Relaxed point defects in WMo2Ni3Pd3 (Pmmn)

Each is one defect in a periodic cell, named by the atoms that it adds and removes. Nearby atoms may have rearranged, and its site needn't be the most stable one. Unless it was free, the lattice is the bulk crystal's, which may come from another functional.

One Ni vacancy (Mo16Ni23Pd24W8), relaxed in r2SCAN:
71
Lattice="0 7.5666 7.9612 -8.0708 -7.5666 0 -16.1417 -15.1332 15.9225" pbc="T T T"
Mo -3.349 -2.839 1.85
Mo -0.718 0.946 1.841
Pd -10.094 -8.505 3.229
Pd -7.4 -4.738 3.233
Pd -11.43 -10.409 4.739
Pd -8.748 -6.621 4.737
Pd -6.046 -2.853 4.732
Pd -3.359 0.946 4.71
W -10.085 -8.512 6.11
Mo -7.382 -4.732 6.125
Mo -4.73 -0.948 6.116
W -2.014 2.837 6.11
Ni -11.418 -10.402 7.371
Ni -8.763 -6.621 7.371
Ni -8.753 -2.848 7.371
Ni -6.06 -2.827 7.382
Ni -6.049 0.946 7.378
Ni -3.348 0.946 7.355
Ni -10.09 -8.51 8.548
Ni -10.09 -4.731 8.548
Ni -12.793 -8.509 8.557
Ni -7.383 -4.728 8.563
Ni -7.388 -0.941 8.559
Ni -4.723 2.834 8.557
W -14.132 -10.393 9.82
Mo -11.42 -10.403 9.811
Mo -11.416 -6.621 9.799
Mo -8.754 -6.621 9.807
Mo -8.754 -2.843 9.812
W -6.057 0.946 9.811
Pd -18.161 -16.07 11.207
Pd -15.462 -12.295 11.198
Pd -12.78 -8.5 11.196
Pd -10.09 -4.739 11.207
Pd -7.4 -0.937 11.195
Pd -4.71 2.825 11.196
Pd -19.501 -17.965 12.7
Pd -16.82 -14.187 12.711
Pd -14.117 -10.389 12.693
Pd -8.752 -2.843 12.7
Pd -6.046 0.946 12.705
Pd -11.426 -6.621 12.766
W -18.15 -16.078 14.09
Mo -15.45 -12.296 14.082
Mo -15.453 -8.509 14.086
Mo -12.786 -8.505 14.11
Mo -12.786 -4.737 14.11
W -10.079 -4.73 14.09
Ni -19.489 -17.973 15.332
Ni -16.858 -14.187 15.342
Ni -16.824 -10.393 15.332
Ni -14.13 -10.415 15.343
Ni -14.125 -6.621 15.358
Ni -20.872 -16.094 16.512
Ni -18.168 -16.09 16.496
Ni -18.168 -12.285 16.496
Ni -15.458 -12.301 16.52
Ni -15.454 -8.513 16.525
Ni -12.801 -4.714 16.512
Mo -19.489 -14.187 17.601
W -22.203 -17.982 17.782
Mo -16.825 -10.398 17.774
W -14.103 -6.621 17.777
Pd -20.852 -16.074 19.142
Pd -12.781 -4.734 19.142
Pd -18.165 -12.303 19.151
Pd -15.462 -8.513 19.159
Pd -14.123 -6.621 20.646
Pd -16.823 -10.399 20.662
Mo -23.52 -16.078 22.043
Mo -20.871 -12.294 22.039
